Relaxed structures from a DFT study of the aqueous cleavage of the Ge-Si bond of GeH2(SiH3)-SiH3 (a cluster model of SiGe) by water (helped by F⁻); 3 further explicit waters

They can include metastable forms and fragments. Learned potentials proposed many of the starting structures.

The reactants' complex (1 F, 1 Ge, 16 H, 4 O and 2 Si atoms, charge -1, singlet), relaxed in B3LYP-D4 in a continuum of water:
24
pbc="F F F"
Si -2.799 -0.539 0.577
Ge -1.824 0.167 -1.489
Si -0.999 2.407 -1.363
O 0.24 -2.735 0.295
F 1.569 -0.541 0.856
O 3.857 -1.349 1.855
O 0.681 1.304 2.488
O 2.155 0.347 -1.546
H -1.83 -0.41 1.692
H -3.256 -1.951 0.495
H -3.978 0.317 0.878
H -0.699 -0.801 -1.916
H -2.908 0.107 -2.591
H -2.143 3.343 -1.197
H -0.091 2.574 -0.2
H -0.263 2.78 -2.599
H -0.174 -2.56 -0.563
H 0.724 -1.895 0.508
H 2.992 -1.059 1.462
H 4.121 -2.118 1.33
H 0.256 1.97 1.927
H 1.001 0.611 1.853
H 1.921 0.019 -0.639
H 1.444 0.013 -2.111

The products' complex (1 F, 1 Ge, 16 H, 4 O and 2 Si atoms, charge -1, singlet), relaxed in B3LYP-D4 in a continuum of water:
24
pbc="F F F"
Si 0.642 -0.453 -2.739
Ge -0.477 -1.446 -0.863
Si -2.365 -0.867 2.783
O -1.682 2.183 -0.64
F 0.319 1.634 0.927
O 0.352 -0.944 0.682
O 3.112 -0.718 0.245
O 2.624 2.037 -0.155
H 0.879 0.991 -2.491
H 1.945 -1.122 -2.982
H -0.204 -0.601 -3.953
H -1.957 -1.015 -0.766
H -0.377 -2.983 -0.838
H -3.526 -0.861 3.71
H -1.129 -0.624 3.564
H -2.55 0.202 1.775
H -2.121 1.333 -0.788
H -0.917 1.966 -0.037
H -2.294 -2.188 2.114
H 0.304 0.048 0.81
H 3.076 0.247 0.064
H 2.17 -0.933 0.432
H 2.465 2.186 -1.099
H 1.712 1.925 0.245

An intermediate (1 F, 1 Ge, 16 H, 4 O and 2 Si atoms, charge -1, singlet), relaxed in B3LYP-D4 in a continuum of water:
24
pbc="F F F"
Si 0.675 -2.472 -0.784
Ge -1.304 -2.094 0.513
Si 1.872 0.439 1.869
O -1.203 1.498 1.536
F -0.889 3.342 0.107
O -0.945 0.199 -2.363
O -2.067 -0.495 0.019
O 0.908 1.976 -1.391
H 0.292 -3.001 -2.118
H 1.448 -1.221 -0.954
H 1.513 -3.487 -0.095
H -1.059 -1.929 2.023
H -2.389 -3.168 0.278
H 2.192 -1.052 1.879
H 2.649 0.774 0.59
H 2.953 0.882 2.85
H -1.059 2.472 0.796
H -0.253 1.174 1.751
H -1.512 0.712 -2.958
H -1.747 -0.224 -0.88
H -1.586 0.753 0.978
H 0.3 2.55 -0.869
H -0.248 0.835 -2.06
H 1.459 1.537 -0.718
